Relaxed structures from a DFT study of O on C's site at the 90° Shockley partial in C (Fd-3m)

They can include metastable forms and reference structures, such as a clean host or a free molecule. Learned potentials proposed many of the starting structures, and made any amorphous part.

The defect in the perfect supercell (C575O), relaxed in r2SCAN:
576
Lattice="13.0796 -12.3316 0 13.0796 12.3316 0 0 0 10.0687" pbc="T T T"
C 13.081 -10.788 0.002
C 14.533 -10.276 0
C 10.175 -8.729 0.002
C 11.628 -8.217 0
C 7.266 -6.676 0.001
C 11.628 -6.677 -0.001
C 8.72 -6.163 0.001
C 8.72 -4.623 0
C 5.812 -4.11 0.001
C 10.174 -4.11 -0.001
C 5.812 -2.57 0.001
C 10.174 -2.57 -0.001
C 23.249 -2.565 0.011
C 2.905 -2.056 0.002
C 7.266 -2.057 0
C 20.354 -2.022 0.004
C 2.905 -0.515 0.001
C 7.266 -0.516 0
C 11.628 -0.516 -0.001
C 20.34 -0.481 0.019
C 24.707 -0.509 0.005
C 0.001 0.002 0.004
C 4.359 -0.002 0
C 8.72 -0.003 0
C 13.081 -0.001 -0.001
C 21.803 0.018 0.008
C 4.359 1.539 -0.001
C 8.72 1.537 0
C 13.081 1.54 0.001
C 17.44 1.545 0
C 21.801 1.553 0.005
C 5.813 2.051 -0.001
C 10.174 2.051 0
C 14.534 2.055 0.001
C 18.892 2.063 0.002
C 23.255 2.064 0.003
C 10.175 3.591 0.003
C 14.533 3.596 0.002
C 18.892 3.602 0.002
C 11.627 4.107 0.003
C 15.986 4.112 0.002
C 20.346 4.115 0.002
C 11.627 5.649 0.006
C 15.985 5.653 0.003
C 8.736 6.155 0.026
C 13.079 6.165 0.004
C 17.438 6.168 0.002
C 13.078 7.707 0.007
C 17.438 7.708 0.002
C 10.186 8.217 0.032
C 14.531 8.221 0.003
C 14.531 9.762 0.004
C 11.623 10.278 0.007
C 8.854 7.622 0.229
C 19.639 -4.628 1.244
C 16.726 -4.111 1.247
C 12.354 -10.274 1.26
C 12.354 -8.733 1.259
C 16.714 -8.737 1.256
C 9.447 -8.216 1.26
C 13.808 -8.22 1.257
C 9.447 -6.677 1.259
C 13.808 -6.679 1.256
C 18.17 -6.682 1.253
C 6.539 -6.163 1.26
C 10.901 -6.164 1.258
C 15.262 -6.166 1.254
C 6.539 -4.623 1.26
C 10.901 -4.624 1.258
C 15.267 -4.625 1.25
C 7.993 -4.11 1.259
C 12.355 -4.111 1.256
C 21.093 -4.114 1.28
C 3.632 -2.569 1.261
C 7.993 -2.57 1.259
C 12.355 -2.57 1.257
C 16.721 -2.569 1.251
C 21.081 -2.565 1.259
C 5.086 -2.056 1.26
C 9.447 -2.057 1.258
C 13.809 -2.056 1.256
C 18.175 -2.057 1.25
C 22.529 -2.05 1.265
C 0.727 -0.513 1.262
C 5.086 -0.516 1.259
C 9.447 -0.516 1.258
C 13.808 -0.515 1.257
C 18.169 -0.51 1.256
C 22.528 -0.506 1.264
C 2.18 0 1.26
C 6.54 -0.003 1.258
C 10.901 -0.003 1.258
C 15.261 0 1.257
C 19.617 0.02 1.267
C 23.981 0.005 1.263
C 2.18 1.541 1.259
C 6.54 1.537 1.258
C 10.901 1.537 1.259
C 15.261 1.542 1.259
C 23.981 1.546 1.261
C 19.617 1.555 1.265
C 3.634 2.054 1.258
C 7.993 2.05 1.258
C 12.354 2.053 1.26
C 16.713 2.057 1.259
C 21.073 2.064 1.262
C 7.995 3.59 1.259
C 12.354 3.594 1.261
C 16.712 3.599 1.26
C 21.073 3.603 1.261
C 5.088 4.108 1.255
C 9.453 4.093 1.269
C 13.807 4.11 1.261
C 18.165 4.115 1.26
C 9.457 5.622 1.276
C 13.807 5.651 1.263
C 18.165 5.655 1.26
C 6.545 6.163 1.252
C 10.908 6.159 1.27
C 15.259 6.166 1.262
C 10.929 7.708 1.283
C 15.259 7.707 1.263
C 12.367 8.221 1.275
C 16.712 8.222 1.261
C 12.355 9.764 1.266
C 13.806 10.278 1.263
C 13.08 -10.789 2.519
C 14.533 -10.276 2.517
C 10.174 -8.731 2.518
C 14.534 -8.735 2.516
C 11.627 -8.219 2.517
C 15.987 -8.222 2.514
C 7.266 -6.676 2.518
C 11.627 -6.678 2.516
C 15.988 -6.68 2.512
C 8.72 -6.163 2.518
C 13.081 -6.165 2.514
C 17.442 -6.167 2.51
C 8.72 -4.623 2.517
C 13.082 -4.624 2.513
C 17.446 -4.625 2.507
C 5.812 -4.11 2.519
C 10.174 -4.11 2.516
C 14.537 -4.111 2.511
C 18.9 -4.111 2.503
C 5.812 -2.57 2.518
C 10.174 -2.57 2.516
C 14.537 -2.57 2.513
C 18.898 -2.569 2.51
C 23.255 -2.566 2.526
C 2.906 -2.055 2.52
C 7.266 -2.057 2.517
C 11.628 -2.057 2.516
C 15.991 -2.056 2.512
C 20.35 -2.052 2.516
C 2.906 -0.514 2.519
C 7.266 -0.517 2.517
C 11.628 -0.517 2.517
C 15.988 -0.514 2.515
C 20.347 -0.507 2.519
C 24.707 -0.511 2.522
C 0 0.001 2.52
C 4.359 -0.002 2.518
C 8.72 -0.004 2.517
C 13.081 -0.002 2.516
C 17.441 0.001 2.515
C 21.8 0.005 2.521
C 4.36 1.539 2.516
C 8.721 1.536 2.517
C 13.081 1.539 2.518
C 17.44 1.544 2.517
C 21.8 1.547 2.52
C 10.176 2.047 2.52
C 5.813 2.052 2.516
C 14.534 2.055 2.518
C 18.892 2.064 2.52
C 23.253 2.059 2.519
C 5.814 3.593 2.514
C 10.177 3.584 2.523
C 14.533 3.596 2.519
C 18.891 3.603 2.52
C 7.267 4.105 2.515
C 11.629 4.105 2.522
C 15.986 4.112 2.519
C 20.346 4.116 2.519
C 7.269 5.647 2.514
C 11.631 5.647 2.525
C 15.985 5.653 2.52
C 8.723 6.157 2.526
C 13.083 6.164 2.524
C 17.438 6.168 2.519
C 8.723 7.708 2.547
C 13.088 7.707 2.529
C 17.438 7.708 2.52
C 10.181 8.222 2.533
C 14.536 8.221 2.525
C 14.533 9.763 2.522
C 11.627 10.278 2.524
C 12.353 -10.275 3.777
C 12.353 -8.734 3.776
C 16.713 -8.737 3.773
C 9.447 -8.218 3.776
C 13.807 -8.221 3.774
C 9.447 -6.677 3.776
C 13.807 -6.68 3.773
C 18.166 -6.683 3.769
C 6.539 -6.163 3.777
C 10.9 -6.165 3.775
C 15.26 -6.167 3.77
C 6.539 -4.623 3.777
C 10.901 -4.624 3.774
C 15.261 -4.625 3.769
C 19.62 -4.627 3.766
C 7.993 -4.11 3.776
C 12.355 -4.111 3.773
C 16.714 -4.111 3.766
C 21.074 -4.112 3.783
C 3.632 -2.569 3.779
C 7.993 -2.57 3.776
C 12.355 -2.57 3.774
C 16.715 -2.569 3.77
C 21.073 -2.567 3.779
C 5.086 -2.056 3.777
C 9.447 -2.057 3.775
C 13.809 -2.056 3.773
C 18.169 -2.055 3.77
C 22.526 -2.053 3.782
C 0.726 -0.514 3.779
C 5.086 -0.516 3.776
C 9.448 -0.517 3.775
C 13.808 -0.515 3.774
C 18.167 -0.512 3.773
C 22.526 -0.51 3.78
C 2.179 -0.001 3.777
C 6.54 -0.003 3.775
C 10.902 -0.005 3.776
C 15.261 0 3.774
C 19.62 0.004 3.776
C 23.979 0.002 3.779
C 2.18 1.541 3.776
C 6.54 1.537 3.774
C 10.902 1.534 3.777
C 15.26 1.542 3.776
C 19.619 1.547 3.777
C 23.98 1.544 3.778
C 7.994 2.05 3.775
C 3.633 2.053 3.775
C 12.355 2.052 3.777
C 16.713 2.057 3.776
C 21.073 2.06 3.777
C 7.994 3.59 3.774
C 12.355 3.593 3.779
C 16.712 3.599 3.777
C 21.073 3.601 3.777
C 5.086 4.107 3.772
C 9.448 4.102 3.778
C 13.807 4.109 3.779
C 18.165 4.116 3.777
C 9.448 5.644 3.779
C 13.807 5.651 3.781
C 18.165 5.655 3.778
C 6.539 6.161 3.768
C 10.901 6.162 3.782
C 15.259 6.166 3.78
C 10.902 7.707 3.787
C 15.26 7.707 3.782
C 12.354 8.221 3.786
C 16.712 8.222 3.78
C 12.353 9.763 3.783
C 13.805 10.277 3.781
C 13.079 -10.79 5.035
C 14.532 -10.277 5.034
C 10.173 -8.732 5.035
C 14.532 -8.736 5.033
C 11.627 -8.219 5.034
C 15.985 -8.223 5.031
C 7.266 -6.676 5.035
C 11.627 -6.678 5.033
C 15.985 -6.682 5.029
C 8.72 -6.163 5.035
C 13.08 -6.166 5.032
C 17.437 -6.169 5.026
C 8.72 -4.623 5.034
C 13.08 -4.625 5.031
C 17.435 -4.626 5.023
C 5.813 -4.11 5.036
C 10.174 -4.11 5.034
C 14.532 -4.111 5.028
C 18.886 -4.113 5.018
C 5.812 -2.57 5.035
C 10.174 -2.57 5.034
C 14.535 -2.57 5.031
C 18.893 -2.569 5.03
C 23.25 -2.568 5.042
C 2.905 -2.056 5.038
C 7.266 -2.057 5.035
C 11.628 -2.057 5.033
C 15.988 -2.055 5.03
C 20.345 -2.052 5.037
C 2.905 -0.515 5.036
C 7.266 -0.517 5.034
C 11.628 -0.517 5.034
C 15.987 -0.513 5.032
C 20.345 -0.507 5.035
C 24.705 -0.513 5.039
C -0.001 0 5.037
C 4.359 -0.002 5.035
C 8.721 -0.004 5.034
C 13.081 -0.002 5.034
C 17.439 0.002 5.032
C 21.799 0.005 5.037
C 4.359 1.538 5.033
C 8.721 1.535 5.033
C 13.081 1.539 5.035
C 17.439 1.545 5.034
C 21.799 1.546 5.036
C 10.175 2.048 5.034
C 5.812 2.05 5.032
C 14.534 2.055 5.035
C 18.891 2.064 5.033
C 23.253 2.059 5.036
C 5.812 3.591 5.03
C 10.175 3.587 5.034
C 14.533 3.596 5.037
C 18.891 3.603 5.034
C 7.266 4.102 5.03
C 11.627 4.106 5.037
C 15.986 4.112 5.037
C 20.346 4.115 5.035
C 7.264 5.643 5.026
C 11.626 5.649 5.039
C 15.985 5.653 5.038
C 8.718 6.156 5.031
C 13.078 6.165 5.04
C 17.439 6.168 5.037
C 8.715 7.703 5.026
C 13.074 7.706 5.044
C 17.439 7.708 5.037
C 10.168 8.22 5.042
C 14.529 8.221 5.042
C 14.53 9.762 5.04
C 11.624 10.277 5.041
C 12.353 -10.275 6.294
C 12.353 -8.734 6.293
C 16.711 -8.739 6.289
C 9.447 -8.217 6.293
C 13.806 -8.221 6.291
C 9.447 -6.677 6.293
C 13.806 -6.68 6.29
C 18.161 -6.688 6.283
C 6.54 -6.163 6.294
C 10.901 -6.164 6.292
C 15.258 -6.168 6.287
C 6.54 -4.623 6.294
C 10.901 -4.624 6.292
C 15.256 -4.625 6.285
C 19.605 -4.633 6.267
C 7.993 -4.11 6.293
C 12.354 -4.111 6.291
C 16.705 -4.112 6.281
C 21.06 -4.121 6.263
C 3.631 -2.57 6.296
C 7.994 -2.57 6.293
C 12.355 -2.57 6.291
C 16.714 -2.569 6.288
C 21.072 -2.567 6.299
C 5.085 -2.057 6.294
C 9.447 -2.057 6.293
C 13.808 -2.056 6.291
C 18.169 -2.054 6.29
C 22.521 -2.054 6.299
C 0.724 -0.515 6.296
C 5.085 -0.517 6.293
C 9.447 -0.517 6.293
C 13.808 -0.515 6.292
C 18.166 -0.509 6.29
C 22.524 -0.508 6.296
C 2.178 -0.002 6.294
C 6.539 -0.004 6.292
C 10.901 -0.003 6.293
C 15.261 0 6.292
C 19.615 0.019 6.286
C 23.978 0.003 6.296
C 2.179 1.539 6.293
C 6.539 1.535 6.291
C 10.901 1.537 6.294
C 15.26 1.542 6.293
C 23.979 1.545 6.295
C 19.616 1.554 6.289
C 7.993 2.047 6.291
C 3.632 2.051 6.291
C 12.354 2.053 6.294
C 16.713 2.057 6.293
C 21.072 2.064 6.293
C 7.992 3.585 6.288
C 12.353 3.594 6.296
C 16.712 3.599 6.294
C 21.073 3.602 6.293
C 5.083 4.103 6.288
C 9.447 4.096 6.289
C 13.806 4.11 6.296
C 18.165 4.115 6.294
C 9.446 5.63 6.285
C 13.804 5.652 6.298
C 18.165 5.655 6.295
C 6.533 6.153 6.279
C 10.894 6.16 6.298
C 15.258 6.166 6.297
C 10.879 7.704 6.307
C 15.257 7.707 6.298
C 12.341 8.221 6.306
C 16.711 8.221 6.296
C 12.345 9.762 6.301
C 13.802 10.275 6.298
C 14.532 -8.736 7.55
C 15.984 -8.225 7.548
C 15.983 -6.684 7.546
C 13.081 -6.165 7.549
C 17.433 -6.174 7.541
C 13.081 -4.624 7.549
C 17.425 -4.629 7.533
C 14.534 -4.111 7.547
C 18.867 -4.121 7.519
C 14.535 -2.569 7.549
C 15.989 -2.055 7.548
C 15.988 -0.513 7.55
C 20.337 -0.483 7.536
C 17.44 0.003 7.55
C 5.811 2.048 7.549
C 5.809 3.586 7.547
C 7.263 4.094 7.545
C 7.258 5.625 7.536
C 8.714 6.13 7.532
C 8.672 7.644 7.482
C 13.079 -10.789 7.553
C 14.532 -10.278 7.551
C 10.174 -8.73 7.552
C 11.628 -8.218 7.551
C 7.266 -6.677 7.552
C 11.627 -6.678 7.551
C 8.72 -6.164 7.552
C 8.72 -4.623 7.552
C 5.812 -4.11 7.553
C 10.174 -4.11 7.551
C 5.812 -2.57 7.553
C 10.174 -2.57 7.551
C 18.897 -2.568 7.551
C 23.232 -2.566 7.564
C 2.904 -2.056 7.554
C 7.266 -2.057 7.552
C 11.628 -2.057 7.551
C 20.347 -2.022 7.554
C 2.905 -0.516 7.553
C 7.266 -0.517 7.551
C 11.628 -0.516 7.551
C 24.703 -0.511 7.556
C -0.002 0 7.554
C 4.358 -0.003 7.552
C 8.72 -0.003 7.551
C 13.081 -0.001 7.551
C 21.801 0.016 7.551
C 4.358 1.537 7.55
C 8.72 1.537 7.551
C 13.081 1.54 7.552
C 17.439 1.545 7.551
C 21.801 1.552 7.552
C 10.174 2.051 7.553
C 14.533 2.055 7.552
C 18.892 2.063 7.551
C 23.255 2.063 7.553
C 10.173 3.591 7.553
C 14.533 3.596 7.553
C 18.892 3.602 7.552
C 11.625 4.108 7.554
C 15.985 4.112 7.553
C 20.346 4.115 7.552
C 11.623 5.65 7.557
C 15.985 5.653 7.554
C 13.076 6.165 7.556
C 17.438 6.168 7.554
C 13.072 7.707 7.56
C 17.438 7.708 7.554
C 10.13 8.219 7.579
C 14.528 8.221 7.557
C 14.529 9.762 7.556
C 11.616 10.274 7.56
O 20.936 -4.301 8.581
C 19.577 -4.688 8.73
C 12.356 -10.27 8.811
C 12.355 -8.731 8.81
C 16.71 -8.742 8.807
C 9.447 -8.217 8.811
C 13.808 -8.22 8.809
C 9.447 -6.677 8.81
C 13.808 -6.679 8.808
C 18.156 -6.7 8.801
C 6.539 -6.163 8.811
C 10.901 -6.164 8.809
C 15.261 -6.167 8.806
C 6.539 -4.623 8.811
C 10.901 -4.624 8.809
C 15.262 -4.625 8.806
C 7.993 -4.11 8.81
C 12.355 -4.111 8.808
C 16.716 -4.112 8.8
C 3.631 -2.57 8.812
C 7.993 -2.57 8.81
C 12.355 -2.57 8.809
C 16.717 -2.569 8.805
C 21.078 -2.289 8.819
C 5.085 -2.056 8.811
C 9.447 -2.057 8.81
C 13.809 -2.056 8.808
C 18.171 -2.054 8.805
C 22.526 -2.023 8.821
C 0.724 -0.514 8.813
C 5.086 -0.516 8.81
C 9.447 -0.516 8.81
C 13.808 -0.515 8.809
C 18.168 -0.509 8.808
C 22.545 -0.481 8.816
C 2.178 -0.002 8.812
C 6.54 -0.003 8.81
C 10.901 -0.003 8.81
C 15.261 0 8.809
C 19.617 0.016 8.811
C 23.988 0.019 8.815
C 2.178 1.539 8.81
C 6.539 1.537 8.809
C 10.901 1.538 8.811
C 15.26 1.542 8.81
C 19.618 1.552 8.811
C 23.985 1.554 8.812
C 3.631 2.05 8.809
C 7.993 2.05 8.81
C 12.354 2.053 8.811
C 16.713 2.057 8.81
C 21.073 2.063 8.812
C 7.993 3.591 8.809
C 12.353 3.594 8.812
C 16.712 3.599 8.811
C 21.073 3.602 8.811
C 5.081 4.097 8.806
C 9.445 4.107 8.812
C 13.806 4.11 8.812
C 18.165 4.115 8.812
C 9.445 5.651 8.814
C 13.805 5.652 8.814
C 18.165 5.655 8.812
C 6.522 6.13 8.792
C 10.895 6.163 8.816
C 15.258 6.166 8.813
C 10.882 7.704 8.826
C 15.257 7.707 8.814
C 12.342 8.221 8.817
C 16.711 8.221 8.812
C 12.346 9.762 8.817
C 13.802 10.276 8.814
C 18.934 -4.112 10.039
C 14.534 -8.735 10.068
C 15.987 -8.223 10.066
C 15.988 -6.681 10.064
C 13.082 -6.165 10.067
C 17.443 -6.171 10.061
C 13.082 -4.624 10.066
C 17.457 -4.628 10.05
C 14.537 -4.111 10.064
C 14.537 -2.57 10.066
C 18.911 -2.566 10.054
C 11.628 -2.056 10.067
C 15.991 -2.056 10.064
C 15.989 -0.513 10.067
C 17.441 0.002 10.067
C 5.814 3.592 10.066
C 7.269 4.107 10.067
C 7.27 5.652 10.066
